Relaxed point defects in Ba2Y2Si2O9 (P21/c)

Each is one defect in a periodic cell, named by the atoms that it adds and removes. Nearby atoms may have rearranged, and its site needn't be the most stable one. Unless it was free, the lattice is the bulk crystal's, which may come from another functional.

One interstitial Si atom (Ba16O72Si17Y16, charge +4), loosely relaxed in r2SCAN:
121
Lattice="-3.8901 0 -10.4359 0 -11.584 0 -15.2718 0 -0.0213" pbc="T T T"
O -6.485 -8.404 -10.335
O -12.149 -2.86 -10.309
O -18.506 -8.363 -10.217
O -14.151 -8.284 -10.237
Y -14.914 -4.571 -9.959
Y -6.584 -4.428 -9.995
Y -10.117 -4.762 -9.829
Y -18.35 -4.542 -9.782
O -11.172 -7.878 -9.589
O -10.52 -10.535 -9.462
O -14.537 -10.773 -9.351
O -4.912 -5.705 -9.374
O -18.186 -10.813 -9.259
O -8.7 -8.697 -9.297
O -16.474 -5.758 -9.27
O -8.345 -5.734 -9.336
O -6.925 -10.802 -9.236
O -16.337 -8.837 -9.155
O -12.534 -5.127 -9.196
Si -7.097 -9.211 -9.066
Si -17.957 -9.251 -8.98
Si -14.719 -9.204 -9.037
Si -10.289 -9.043 -8.902
Si -12.467 -3.557 -8.856
Ba -16.378 -0.972 -8.784
Ba -8.754 -0.963 -8.818
Ba -4.863 -0.959 -8.825
Ba -12.43 -0.348 -8.745
O -6.592 -2.936 -8.262
O -13.898 -3.015 -8.234
O -3.068 -2.88 -8.156
O -11.167 -3.072 -7.99
O -14.228 -8.815 -7.558
O -6.674 -8.714 -7.593
O -3.059 -8.749 -7.468
O -10.441 -8.866 -7.298
O -8.774 -3.175 -7
Ba -12.431 -6.985 -6.92
Ba -16.269 -6.931 -6.859
Ba -4.848 -6.769 -6.945
Ba -8.537 -6.906 -6.811
Si -7.111 -3.465 -6.821
O -16.138 -3.085 -6.818
O -14.358 -5.122 -6.676
Si -14.566 -3.551 -6.705
Si -2.542 -3.451 -6.747
Si -10.306 -3.583 -6.611
O -10.519 -5.155 -6.529
O -6.815 -5.001 -6.457
O -2.794 -5.023 -6.541
O -4.776 -11.503 -6.37
O -16.331 -11.445 -6.386
O -12.327 -11.478 -6.253
O -8.705 -11.51 -6.315
Y -6.706 -10.335 -5.913
Y -14.348 -10.332 -5.802
Y -2.981 -10.281 -5.761
Y -10.504 -10.304 -5.591
O -13.937 -2.71 -5.52
O -6.698 -2.551 -5.539
O -3.005 -2.6 -5.448
O -10.674 -2.71 -5.325
O -15.921 -8.979 -5.057
O -12.677 -9.061 -4.952
O -5.1 -9.074 -4.99
O -8.249 -8.997 -4.917
Y -16.325 -1.295 -4.719
Y -4.838 -1.344 -4.682
Y -8.573 -1.334 -4.629
Y -12.432 -1.33 -4.547
O -14.399 -0.222 -4.151
O -6.737 -0.184 -4.166
O -2.878 -8.506 -4.054
O -4.762 -6.58 -4.053
O -2.904 -0.174 -4.103
O -16.276 -6.561 -3.974
O -12.343 -6.583 -4.05
O -10.458 -0.236 -3.98
O -10.482 -8.539 -3.885
Si -16.531 -8.144 -3.82
Si -4.5 -8.147 -3.814
O -8.645 -6.557 -3.81
Si -12.116 -8.142 -3.748
Si -8.86 -8.146 -3.695
Ba -6.66 -4.815 -3.589
Ba -2.902 -4.749 -3.642
Ba -14.298 -4.845 -3.508
Ba -10.531 -4.782 -3.487
O -16.164 -2.879 -3.061
O -12.442 -2.914 -2.852
O -4.919 -2.869 -2.934
O -8.462 -2.883 -2.701
O -0.885 -8.715 -2.34
O -12.535 -8.641 -2.263
O -4.828 -8.647 -2.298
O -8.469 -8.654 -2.199
Ba -6.641 -10.614 -1.855
Ba -14.365 -10.636 -1.741
Ba -2.852 -10.573 -1.714
Ba -10.531 -10.491 -1.679
Si -1.256 -2.357 -1.549
Si -4.491 -2.333 -1.473
Si -12.119 -2.332 -1.392
O -2.817 -5.909 -1.251
O -2.876 -2.725 -1.313
Si -8.917 -2.218 -1.313
O -1.005 -0.796 -1.286
O -12.39 -0.771 -1.207
O -4.747 -0.772 -1.22
O -8.657 -0.657 -1.156
O -6.549 -5.959 -1.073
O -14.277 -5.935 -1.134
O -10.619 -5.904 -1.072
O -10.49 -2.688 -1.039
Y -4.495 -7.147 -0.662
Y -0.919 -7.098 -0.727
Y -8.614 -7.044 -0.692
Y -12.597 -7.239 -0.52
O -0.679 -3.266 -0.34
O -12.722 -3.238 -0.171
O -5.049 -3.185 -0.192

One interstitial Si atom (Ba16O72Si17Y16, charge +3, atomic moments summing to 0.5 μB), loosely relaxed in r2SCAN:
121
Lattice="-3.8901 0 -10.4359 0 -11.584 0 -15.2718 0 -0.0213" pbc="T T T"
O -6.49 -8.401 -10.331
O -14.157 -8.311 -10.271
O -18.507 -8.36 -10.21
O -12.298 -2.975 -10.181
Y -14.849 -4.511 -10.071
Y -10.216 -4.654 -9.963
Y -6.605 -4.438 -9.985
Y -18.323 -4.543 -9.798
O -11.136 -8.037 -9.748
O -10.484 -10.636 -9.372
O -8.451 -5.664 -9.359
O -4.916 -5.701 -9.37
O -18.172 -10.82 -9.264
O -14.503 -10.777 -9.302
O -6.911 -10.822 -9.26
O -8.692 -8.735 -9.284
O -16.401 -5.717 -9.299
O -16.327 -8.841 -9.164
O -12.537 -5.229 -9.185
Si -7.085 -9.234 -9.071
Si -17.945 -9.257 -8.985
Si -14.704 -9.201 -9.037
Si -10.283 -9.108 -8.906
Ba -16.366 -1.006 -8.802
Ba -8.729 -1.008 -8.803
Ba -4.851 -0.967 -8.797
Ba -12.431 -0.472 -8.716
Si -12.491 -3.69 -8.558
O -14.136 -3.09 -8.289
O -6.654 -2.929 -8.254
O -10.856 -3.133 -8.154
O -3.073 -2.882 -8.167
O -14.219 -8.749 -7.572
O -6.658 -8.746 -7.597
O -3.047 -8.759 -7.47
O -10.476 -8.82 -7.322
Ba -16.273 -6.904 -6.882
Ba -12.43 -6.907 -6.85
Ba -8.528 -6.903 -6.867
Ba -4.861 -6.806 -6.942
Si -7.053 -3.451 -6.77
Si -14.617 -3.534 -6.687
Si -2.597 -3.451 -6.736
O -16.213 -3.078 -6.707
O -8.7 -3.09 -6.689
O -2.848 -5.03 -6.571
Si -10.277 -3.57 -6.618
O -14.431 -5.098 -6.453
O -6.784 -5.005 -6.473
O -4.765 -11.48 -6.351
O -16.31 -11.437 -6.421
O -10.434 -5.146 -6.444
O -8.682 -11.513 -6.332
O -12.324 -11.429 -6.262
Y -6.698 -10.333 -5.894
Y -14.339 -10.3 -5.824
Y -2.938 -10.291 -5.754
Y -10.481 -10.292 -5.623
O -14.039 -2.566 -5.558
O -6.538 -2.552 -5.522
O -10.801 -2.674 -5.399
O -3.095 -2.614 -5.445
O -15.942 -8.96 -5.081
O -5.118 -9.065 -4.966
O -8.29 -9.013 -4.97
O -12.705 -9.027 -4.944
Y -16.264 -1.321 -4.771
Y -8.559 -1.354 -4.672
Y -12.443 -1.3 -4.587
Y -4.808 -1.315 -4.641
O -14.404 -0.175 -4.156
O -6.765 -0.173 -4.146
O -2.847 -0.172 -4.105
O -2.883 -8.523 -4.031
O -16.296 -6.553 -3.97
O -12.335 -6.569 -4.001
O -4.749 -6.58 -4.038
O -10.421 -0.226 -4.002
O -10.491 -8.544 -3.903
O -8.653 -6.557 -3.924
Si -16.535 -8.137 -3.827
Si -4.502 -8.148 -3.792
Si -12.117 -8.137 -3.735
Si -8.869 -8.138 -3.746
Ba -6.658 -4.811 -3.609
Ba -2.897 -4.731 -3.633
Ba -14.305 -4.819 -3.515
Ba -10.522 -4.739 -3.531
O -4.891 -2.89 -2.951
O -16.165 -2.847 -3.049
O -12.477 -2.877 -2.901
O -8.401 -2.927 -2.62
O -16.135 -8.703 -2.372
O -4.836 -8.65 -2.278
O -8.462 -8.635 -2.255
O -12.509 -8.661 -2.25
Ba -6.678 -10.615 -1.806
Ba -14.362 -10.625 -1.742
Ba -2.815 -10.558 -1.726
Ba -10.487 -10.522 -1.667
Si -4.477 -2.302 -1.512
Si -1.248 -2.346 -1.528
Si -12.144 -2.312 -1.437
O -2.872 -2.703 -1.294
O -4.728 -0.731 -1.331
O -2.852 -5.915 -1.23
Si -8.9 -2.286 -1.224
O -0.986 -0.794 -1.225
O -12.386 -0.747 -1.234
O -6.589 -5.977 -1.142
O -14.281 -5.946 -1.136
O -10.601 -5.935 -1.146
O -10.52 -2.681 -1.124
O -8.633 -0.72 -1.056
Y -8.614 -7.061 -0.7
Y -0.926 -7.096 -0.721
Y -4.556 -7.141 -0.622
Y -12.57 -7.223 -0.526
O -0.685 -3.29 -0.338
O -12.747 -3.223 -0.224
O -5.077 -3.101 -0.23

O in place of one Ba atom (Ba15O73Si16Y16, charge -2), loosely relaxed in r2SCAN:
120
Lattice="-3.8901 0 -10.4359 0 -11.584 0 -15.2718 0 -0.0213" pbc="T T T"
O -14.089 -8.408 -10.309
O -6.282 -8.592 -10.137
O -18.462 -8.261 -10.068
O -10.843 -8.305 -10.143
Y -14.389 -4.465 -9.954
Y -6.754 -4.486 -9.917
Y -10.583 -4.528 -9.787
Y -18.234 -4.56 -9.666
O -12.562 -5.661 -9.354
O -18.182 -10.787 -9.281
O -16.146 -5.672 -9.33
O -4.979 -5.681 -9.279
O -14.388 -10.828 -9.218
O -10.561 -10.794 -9.216
O -16.258 -8.898 -9.18
O -8.62 -8.925 -9.229
O -8.639 -5.677 -9.246
Si -14.63 -9.25 -9.044
Si -10.255 -9.24 -8.964
Si -17.885 -9.254 -8.934
Si -7.004 -9.24 -8.873
Ba -16.333 -0.992 -8.826
Ba -8.689 -1.022 -8.783
Ba -4.85 -0.937 -8.754
Ba -12.468 -0.986 -8.747
O -6.799 -10.797 -8.494
O -6.679 -2.958 -8.176
O -14.434 -2.95 -8.172
O -18.253 -2.695 -8.168
O -10.739 -2.915 -8.108
O -14.188 -8.703 -7.595
O -10.587 -8.722 -7.46
O -6.706 -8.483 -7.464
O -2.929 -8.822 -7.379
O -2.82 -5.041 -7.117
Ba -16.21 -6.842 -6.966
Ba -12.491 -6.762 -6.906
Ba -4.802 -6.791 -6.897
Ba -8.646 -6.817 -6.842
Si -2.7 -3.469 -6.757
Si -7.076 -3.474 -6.694
Si -14.742 -3.434 -6.651
Si -10.32 -3.456 -6.65
O -10.565 -5.033 -6.464
O -8.697 -3.113 -6.506
O -8.767 -11.461 -6.353
O -16.252 -11.441 -6.366
O -14.403 -4.979 -6.381
O -6.79 -5.023 -6.399
O -12.35 -11.438 -6.323
O -16.382 -3.117 -6.321
O -4.686 -11.471 -6.247
Y -6.677 -10.318 -5.985
Y -14.302 -10.261 -5.883
Y -10.53 -10.248 -5.726
Y -2.828 -10.284 -5.577
O -3.575 -2.999 -5.497
O -6.569 -2.553 -5.466
O -14.111 -2.475 -5.503
O -10.861 -2.62 -5.382
O -8.344 -8.996 -5.052
O -15.911 -8.869 -5.098
O -12.724 -8.973 -4.981
O -5.11 -9.041 -4.926
Y -8.612 -1.301 -4.709
Y -4.931 -1.377 -4.637
Y -16.016 -1.261 -4.638
Y -12.419 -1.236 -4.542
O -16.384 -6.387 -4.243
O -6.787 -0.137 -4.181
O -2.874 -8.375 -4.051
O -4.747 -6.498 -4.136
O -2.876 -0.555 -4.112
O -14.264 -0.054 -4.118
O -10.474 -0.129 -4.056
O -10.524 -8.497 -3.955
O -12.401 -6.553 -3.966
Si -16.539 -7.967 -3.898
O -8.658 -6.564 -3.935
Si -8.886 -8.155 -3.783
Si -4.495 -8.065 -3.787
Si -12.15 -8.127 -3.733
O -1.91 -11.112 -3.645
Ba -6.688 -4.806 -3.514
Ba -10.567 -4.73 -3.546
Ba -2.935 -4.675 -3.455
Ba -14.36 -4.832 -3.427
O -16.146 -2.819 -2.962
O -8.591 -2.845 -2.979
O -12.538 -2.887 -2.893
O -4.971 -2.831 -2.829
O -15.999 -8.306 -2.436
O -8.471 -8.702 -2.326
O -4.908 -8.454 -2.283
O -12.523 -8.659 -2.249
Ba -6.489 -10.571 -1.769
Ba -14.747 -10.525 -1.736
Ba -10.508 -10.544 -1.675
Si -8.897 -2.307 -1.475
Si -1.242 -2.391 -1.408
Si -12.178 -2.317 -1.421
Si -4.503 -2.31 -1.368
O -2.882 -2.737 -1.258
O -12.441 -0.736 -1.282
O -10.547 -5.921 -1.189
O -10.53 -2.642 -1.206
O -8.599 -0.747 -1.239
O -2.964 -5.983 -1.109
O -6.623 -5.916 -1.096
O -4.761 -0.769 -1.078
O -14.248 -5.918 -1.028
O -0.9 -0.905 -0.985
Y -8.576 -7.066 -0.676
Y -4.815 -7.154 -0.486
Y -12.456 -7.117 -0.524
Y -0.986 -7.115 -0.544
O -0.72 -3.451 -0.299
O -8.289 -3.227 -0.291
O -12.735 -3.189 -0.179
O -5.029 -3.235 -0.135

O in place of one Ba atom (Ba15O73Si16Y16, charge -4), loosely relaxed in r2SCAN:
120
Lattice="-3.8901 0 -10.4359 0 -11.584 0 -15.2718 0 -0.0213" pbc="T T T"
O -14.261 -8.328 -10.372
O -6.519 -8.37 -10.266
O -18.623 -8.427 -10.181
Y -14.302 -4.517 -9.984
Y -6.687 -4.447 -9.971
O -11.71 -9.465 -9.865
Y -18.197 -4.508 -9.856
Y -10.564 -4.698 -9.667
O -8.722 -9.141 -9.375
O -10.404 -7.451 -9.372
O -12.656 -5.763 -9.374
O -4.853 -5.654 -9.375
O -6.666 -10.865 -9.33
O -14.535 -10.813 -9.329
O -16.268 -5.629 -9.306
O -8.358 -5.597 -9.292
O -18.132 -10.857 -9.241
O -16.354 -8.834 -9.19
Si -7.091 -9.333 -9.083
Si -14.722 -9.234 -9.116
Si -17.951 -9.276 -8.993
Ba -12.304 -0.628 -8.96
Ba -8.628 -1.032 -8.895
Si -10.436 -9.155 -8.841
Ba -16.262 -1.094 -8.816
Ba -4.811 -1.009 -8.73
O -10.286 -10.793 -8.292
O -6.721 -2.959 -8.16
O -14.285 -2.943 -8.223
O -10.607 -2.68 -8.233
O -3.051 -2.938 -8.119
O -6.707 -8.803 -7.604
O -14.263 -8.739 -7.647
O -3.037 -8.774 -7.467
O -10.61 -8.646 -7.229
O -10.518 -5.01 -7.162
Ba -8.646 -6.897 -7.051
Ba -16.215 -6.857 -6.965
Ba -12.449 -6.844 -6.961
Ba -4.905 -6.808 -6.978
Si -10.326 -3.433 -6.838
Si -7.082 -3.491 -6.664
Si -2.635 -3.497 -6.667
Si -14.648 -3.449 -6.729
O -2.861 -5.085 -6.522
O -16.288 -3.11 -6.516
O -16.324 -11.479 -6.423
O -14.395 -5.011 -6.436
O -6.776 -5.047 -6.42
O -8.722 -3.17 -6.363
O -8.39 -0.038 -6.374
O -4.678 -11.489 -6.313
O -12.421 -11.442 -6.319
Y -10.306 -10.485 -6.039
Y -14.323 -10.311 -5.911
Y -6.639 -10.326 -5.811
Y -2.883 -10.285 -5.729
O -11.149 -2.932 -5.554
O -6.444 -2.59 -5.476
O -14.135 -2.524 -5.505
O -3.212 -2.682 -5.399
O -8.357 -9.057 -5.072
O -16.041 -9.006 -5.146
O -5.076 -8.98 -4.983
O -13.047 -8.91 -4.874
Y -16.194 -1.328 -4.747
Y -12.408 -1.296 -4.658
Y -8.365 -1.345 -4.624
Y -4.801 -1.304 -4.525
O -8.836 -6.532 -4.344
O -4.736 -6.503 -4.169
O -10.36 -0.312 -4.217
O -6.641 -0.175 -4.155
O -14.416 -0.141 -4.159
O -10.596 -8.609 -4.091
O -16.254 -6.561 -4.063
O -2.806 -0.164 -4.075
O -2.888 -8.458 -4.022
O -12.328 -6.551 -4.022
Si -16.53 -8.138 -3.87
Si -8.996 -8.089 -3.932
Si -12.172 -8.144 -3.774
Si -4.504 -8.053 -3.789
Ba -14.277 -4.801 -3.579
Ba -2.906 -4.753 -3.568
Ba -6.74 -4.961 -3.457
Ba -10.552 -4.712 -3.546
O -8.514 -2.964 -2.975
O -16.146 -2.854 -3.016
O -4.925 -2.988 -2.911
O -12.54 -2.851 -2.931
O -16.128 -8.681 -2.408
O -8.552 -8.367 -2.417
O -12.467 -8.635 -2.251
O -4.813 -8.442 -2.268
Ba -14.318 -10.585 -1.759
Ba -10.112 -10.509 -1.787
Ba -3.083 -10.512 -1.71
Si -8.854 -2.457 -1.462
Si -12.099 -2.292 -1.483
Si -1.265 -2.318 -1.507
Si -4.52 -2.439 -1.442
O -12.236 -0.692 -1.365
O -10.505 -2.777 -1.272
O -2.863 -2.793 -1.315
O -4.681 -0.866 -1.258
O -1.065 -0.742 -1.29
O -14.283 -5.923 -1.153
O -2.828 -5.913 -1.212
O -10.774 -5.806 -1.248
O -8.607 -0.908 -1.224
O -6.56 -5.982 -1.092
Y -0.953 -7.084 -0.681
Y -12.366 -7.084 -0.585
Y -8.273 -7.455 -0.362
Y -4.73 -7.154 -0.407
O -8.289 -3.428 -0.304
O -0.636 -3.169 -0.283
O -5.054 -3.304 -0.193
O -12.78 -3.06 -0.233

O in place of one Ba atom (Ba15O73Si16Y16, charge -1, atomic moments summing to 0.8 μB), relaxed in r2SCAN:
120
Lattice="-3.8901 0 -10.4359 0 -11.584 0 -15.2718 0 -0.0213" pbc="T T T"
O -14.071 -8.416 -10.284
O -6.284 -8.571 -10.125
O -18.456 -8.27 -10.106
O -10.831 -8.309 -10.145
Y -14.371 -4.462 -9.952
Y -6.765 -4.494 -9.919
Y -10.585 -4.524 -9.791
Y -18.234 -4.54 -9.664
O -12.551 -5.666 -9.36
O -18.173 -10.785 -9.268
O -16.157 -5.658 -9.325
O -8.633 -5.677 -9.26
O -4.967 -5.661 -9.305
O -14.405 -10.825 -9.165
O -10.558 -10.802 -9.227
O -16.259 -8.877 -9.171
O -8.614 -8.944 -9.225
Si -17.881 -9.243 -8.962
Si -14.633 -9.241 -9.02
Si -10.251 -9.25 -8.966
Si -6.995 -9.237 -8.864
Ba -16.342 -1.001 -8.811
Ba -12.455 -0.985 -8.757
Ba -8.686 -1.017 -8.791
Ba -4.844 -0.945 -8.798
O -6.77 -10.791 -8.47
O -6.673 -2.953 -8.19
O -14.415 -2.943 -8.18
O -18.257 -2.682 -8.151
O -10.746 -2.914 -8.115
O -14.211 -8.689 -7.566
O -10.591 -8.734 -7.463
O -6.703 -8.477 -7.457
O -2.954 -8.791 -7.411
O -2.842 -5.013 -7.064
Ba -16.219 -6.815 -6.958
Ba -12.477 -6.763 -6.918
Ba -4.829 -6.751 -6.921
Ba -8.652 -6.822 -6.846
Si -10.32 -3.452 -6.66
Si -7.084 -3.478 -6.716
Si -14.716 -3.445 -6.669
Si -2.689 -3.441 -6.737
O -10.566 -5.026 -6.452
O -8.697 -3.103 -6.533
O -8.769 -11.455 -6.366
O -14.39 -4.989 -6.39
O -6.801 -5.025 -6.417
O -16.343 -11.455 -6.272
O -12.368 -11.437 -6.316
O -16.353 -3.117 -6.332
O -4.611 -11.486 -6.201
Y -6.705 -10.312 -5.992
Y -14.309 -10.26 -5.882
Y -10.542 -10.253 -5.734
Y -2.895 -10.172 -5.682
O -3.508 -2.918 -5.458
O -6.572 -2.568 -5.48
O -14.096 -2.482 -5.512
O -10.84 -2.601 -5.389
O -8.328 -8.998 -5.052
O -15.963 -8.908 -5.1
O -5.076 -9.055 -4.962
O -12.747 -8.991 -4.958
Y -15.956 -1.346 -4.662
Y -8.645 -1.31 -4.728
Y -4.992 -1.401 -4.622
Y -12.404 -1.24 -4.539
O -4.751 -6.504 -4.157
O -16.389 -6.412 -4.238
O -6.802 -0.136 -4.201
O -14.287 -0.075 -4.121
O -10.477 -0.128 -4.051
O -10.523 -8.514 -3.977
O -2.883 -8.395 -4.033
O -12.393 -6.563 -3.965
Si -16.544 -7.988 -3.887
O -8.668 -6.568 -3.941
O -2.847 -0.577 -3.931
Si -8.887 -8.16 -3.788
Si -4.507 -8.067 -3.799
Si -12.143 -8.134 -3.729
Ba -10.564 -4.729 -3.552
O -1.996 -11.192 -3.519
Ba -6.703 -4.823 -3.516
Ba -2.948 -4.7 -3.463
Ba -14.349 -4.857 -3.441
O -16.144 -2.849 -2.963
O -8.585 -2.84 -2.989
O -12.547 -2.884 -2.887
O -4.966 -2.841 -2.839
O -15.978 -8.341 -2.439
O -8.478 -8.705 -2.329
O -4.953 -8.452 -2.307
O -12.497 -8.66 -2.238
Ba -6.506 -10.574 -1.754
Ba -14.645 -10.521 -1.708
Ba -10.482 -10.542 -1.663
Si -8.895 -2.309 -1.482
Si -1.249 -2.379 -1.421
Si -12.175 -2.312 -1.418
Si -4.495 -2.318 -1.377
O -2.878 -2.772 -1.278
O -12.437 -0.729 -1.282
O -10.548 -5.919 -1.182
O -10.528 -2.64 -1.213
O -8.59 -0.751 -1.237
O -2.963 -5.986 -1.121
O -6.619 -5.917 -1.097
O -0.96 -0.854 -1.081
O -4.73 -0.769 -1.111
O -14.248 -5.897 -1.026
Y -8.57 -7.074 -0.676
Y -0.987 -7.113 -0.56
Y -4.816 -7.166 -0.495
Y -12.443 -7.099 -0.531
O -0.693 -3.349 -0.252
O -8.293 -3.239 -0.303
O -12.729 -3.17 -0.164
O -5.031 -3.221 -0.135

O in place of one Ba atom (Ba15O73Si16Y16, charge -3, atomic moments summing to 0.9 μB), loosely relaxed in r2SCAN:
120
Lattice="-3.8901 0 -10.4359 0 -11.584 0 -15.2718 0 -0.0213" pbc="T T T"
O -14.111 -8.396 -10.327
O -6.33 -8.565 -10.16
O -10.863 -8.305 -10.135
O -18.474 -8.235 -10.02
Y -14.394 -4.463 -9.943
Y -6.746 -4.482 -9.896
Y -10.587 -4.529 -9.795
Y -18.225 -4.564 -9.657
O -12.562 -5.666 -9.354
O -18.2 -10.78 -9.294
O -14.386 -10.835 -9.287
O -16.122 -5.686 -9.341
O -4.987 -5.681 -9.259
O -10.566 -10.794 -9.203
O -16.263 -8.91 -9.184
O -8.637 -8.905 -9.208
O -8.651 -5.666 -9.233
Si -14.633 -9.263 -9.068
Si -10.27 -9.237 -8.957
Si -17.895 -9.258 -8.908
Si -7.015 -9.234 -8.883
Ba -16.355 -0.978 -8.825
Ba -8.707 -1.03 -8.764
Ba -12.483 -0.989 -8.749
Ba -4.845 -0.921 -8.745
O -6.819 -10.791 -8.521
O -6.652 -2.955 -8.16
O -18.249 -2.69 -8.156
O -14.514 -2.953 -8.145
O -10.805 -2.944 -8.103
O -14.167 -8.732 -7.623
O -10.606 -8.715 -7.455
O -6.681 -8.485 -7.479
O -2.911 -8.845 -7.347
O -2.796 -5.072 -7.244
Ba -16.209 -6.867 -6.983
Ba -12.516 -6.771 -6.906
Ba -8.634 -6.839 -6.854
Ba -4.785 -6.803 -6.873
Si -2.742 -3.523 -6.769
Si -10.336 -3.482 -6.66
Si -7.091 -3.497 -6.699
Si -14.805 -3.438 -6.616
O -8.716 -3.141 -6.598
O -10.577 -5.059 -6.452
O -8.766 -11.468 -6.351
O -16.155 -11.438 -6.397
O -14.427 -4.984 -6.375
O -6.802 -5.046 -6.404
O -12.335 -11.455 -6.339
O -4.735 -11.457 -6.258
O -16.452 -3.168 -6.234
Y -6.659 -10.312 -5.972
Y -14.285 -10.249 -5.859
Y -10.535 -10.249 -5.73
O -3.772 -3.224 -5.58
Y -2.733 -10.375 -5.488
O -14.131 -2.486 -5.489
O -10.831 -2.642 -5.377
O -6.657 -2.588 -5.437
O -8.372 -8.995 -5.064
O -15.834 -8.778 -5.11
O -12.672 -8.956 -5.009
O -5.174 -9.004 -4.879
Y -4.913 -1.425 -4.678
Y -8.61 -1.31 -4.704
Y -12.414 -1.264 -4.554
Y -16.019 -1.192 -4.547
O -2.902 -0.752 -4.367
O -16.452 -6.346 -4.294
O -6.802 -0.14 -4.18
O -2.867 -8.38 -4.072
O -4.715 -6.478 -4.097
O -10.477 -0.128 -4.058
O -14.152 -0.026 -4.107
O -12.398 -6.542 -3.975
O -10.517 -8.488 -3.914
Si -16.539 -7.928 -3.915
O -8.648 -6.563 -3.934
Si -8.878 -8.155 -3.782
Si -4.48 -8.053 -3.771
O -1.481 -10.846 -3.651
Si -12.143 -8.114 -3.738
Ba -6.666 -4.796 -3.527
Ba -10.565 -4.725 -3.547
Ba -14.374 -4.839 -3.449
Ba -2.938 -4.613 -3.432
O -8.594 -2.858 -2.975
O -12.53 -2.906 -2.888
O -16.112 -2.837 -2.908
O -4.993 -2.82 -2.801
O -15.959 -8.17 -2.448
O -8.446 -8.701 -2.33
O -12.542 -8.643 -2.261
O -4.88 -8.443 -2.262
Ba -6.47 -10.566 -1.794
Ba -14.804 -10.482 -1.785
Ba -10.526 -10.54 -1.687
Si -8.898 -2.308 -1.476
Si -1.237 -2.388 -1.37
Si -12.177 -2.326 -1.418
Si -4.504 -2.3 -1.348
O -12.431 -0.747 -1.28
O -8.605 -0.744 -1.257
O -10.542 -5.909 -1.199
O -10.527 -2.653 -1.197
O -2.882 -2.734 -1.249
O -2.961 -5.965 -1.097
O -6.629 -5.913 -1.099
O -14.245 -5.904 -1.024
O -0.896 -0.898 -0.964
O -4.766 -0.766 -1.032
Y -8.58 -7.064 -0.682
Y -12.454 -7.118 -0.524
Y -4.798 -7.141 -0.478
Y -0.988 -7.102 -0.52
O -8.283 -3.215 -0.288
O -0.735 -3.438 -0.24
O -12.734 -3.199 -0.177
O -5.023 -3.228 -0.109

O in place of one Ba atom (Ba15O73Si16Y16, charge +1, atomic moments summing to 0.9 μB), loosely relaxed in r2SCAN:
120
Lattice="-3.8901 0 -10.4359 0 -11.584 0 -15.2718 0 -0.0213" pbc="T T T"
O -13.96 -8.512 -10.194
O -10.803 -8.272 -10.153
O -18.441 -8.163 -10.123
O -6.141 -8.51 -9.968
Y -14.428 -4.434 -9.977
Y -18.237 -4.353 -9.901
Y -6.988 -4.625 -9.671
Y -10.683 -4.517 -9.747
O -4.906 -5.415 -9.471
O -10.552 -10.789 -9.357
O -18.175 -10.739 -9.41
O -8.572 -8.967 -9.266
O -16.32 -5.568 -9.325
O -12.608 -5.644 -9.35
O -16.255 -8.847 -9.226
O -8.838 -5.754 -9.234
Si -10.22 -9.258 -9.012
Si -17.882 -9.207 -9.025
O -14.46 -10.84 -8.933
Si -14.648 -9.238 -8.94
Si -6.967 -9.212 -8.804
Ba -16.369 -1.028 -8.804
Ba -12.42 -0.971 -8.751
Ba -8.693 -0.946 -8.761
Ba -4.805 -0.902 -8.692
O -6.739 -10.778 -8.435
O -14.241 -2.921 -8.254
O -6.75 -2.727 -8.265
O -10.563 -2.885 -8.058
O -3.089 -2.885 -8.057
O -10.57 -8.798 -7.493
O -2.97 -8.819 -7.459
O -14.296 -8.622 -7.489
O -6.756 -8.482 -7.366
O -6.881 -5.061 -7.152
Ba -4.82 -6.728 -7.089
Ba -12.444 -6.79 -6.952
Ba -16.256 -6.782 -6.941
Ba -8.705 -6.871 -6.791
Si -14.6 -3.476 -6.782
Si -6.983 -3.485 -6.846
Si -10.186 -3.417 -6.584
Si -2.613 -3.428 -6.615
O -16.229 -3.128 -6.589
O -14.334 -5.03 -6.512
O -10.502 -4.978 -6.384
O -2.899 -4.988 -6.386
O -16.441 -11.488 -6.291
O -12.407 -11.451 -6.306
O -8.828 -11.467 -6.326
O -8.533 -3.092 -6.316
O -4.577 -11.55 -6.195
Y -6.738 -10.361 -5.974
Y -14.366 -10.301 -5.905
Y -10.602 -10.244 -5.712
Y -2.921 -10.155 -5.699
O -6.059 -3.01 -5.62
O -14.06 -2.556 -5.55
O -10.762 -2.54 -5.345
O -3.009 -2.529 -5.315
O -16.042 -9.014 -5.063
O -5.065 -9.175 -4.965
O -8.32 -9.059 -4.989
O -12.778 -9.062 -4.913
Y -16.05 -1.496 -4.857
Y -4.925 -1.477 -4.649
Y -8.78 -1.266 -4.629
Y -12.465 -1.245 -4.541
O -4.882 -6.581 -4.281
O -6.773 -0.31 -4.266
O -16.316 -6.498 -4.176
O -14.431 -0.162 -4.156
O -10.53 -8.516 -3.974
O -2.929 -8.388 -4.014
O -12.384 -6.581 -4.034
O -10.555 -0.098 -4.011
Si -16.568 -8.063 -3.852
O -8.659 -6.59 -3.938
Si -8.888 -8.181 -3.761
Si -4.576 -8.109 -3.842
Si -12.152 -8.143 -3.738
O -2.643 -0.299 -3.651
Ba -14.308 -4.86 -3.609
Ba -2.996 -4.858 -3.561
Ba -6.72 -4.847 -3.476
Ba -10.563 -4.738 -3.526
O -16.248 -2.927 -3.066
O -8.501 -2.873 -2.989
O -12.576 -2.876 -2.886
O -4.816 -2.897 -2.829
O -16.066 -8.454 -2.387
O -8.498 -8.712 -2.291
O -5.02 -8.459 -2.339
O -2.593 -0.001 -2.33
O -12.514 -8.622 -2.227
Ba -6.521 -10.603 -1.815
Ba -14.494 -10.47 -1.791
O -1.431 -0.62 -1.666
Ba -10.489 -10.51 -1.613
Si -1.296 -2.363 -1.586
Si -12.127 -2.28 -1.452
Si -8.858 -2.297 -1.508
O -10.488 -2.639 -1.314
Si -4.413 -2.432 -1.34
O -12.414 -0.705 -1.301
O -8.583 -0.723 -1.335
O -14.296 -5.811 -1.153
O -10.608 -5.953 -1.144
O -6.702 -5.887 -1.102
O -2.783 -2.853 -1.107
O -4.61 -0.848 -1.117
O -3.06 -5.988 -1.038
Y -8.617 -7.085 -0.638
Y -1.028 -7.044 -0.608
Y -4.94 -7.158 -0.526
Y -12.549 -7.041 -0.541
O -0.236 -2.557 -0.434
O -8.28 -3.159 -0.271
O -5.034 -3.272 -0.115
O -12.594 -3.119 -0.146
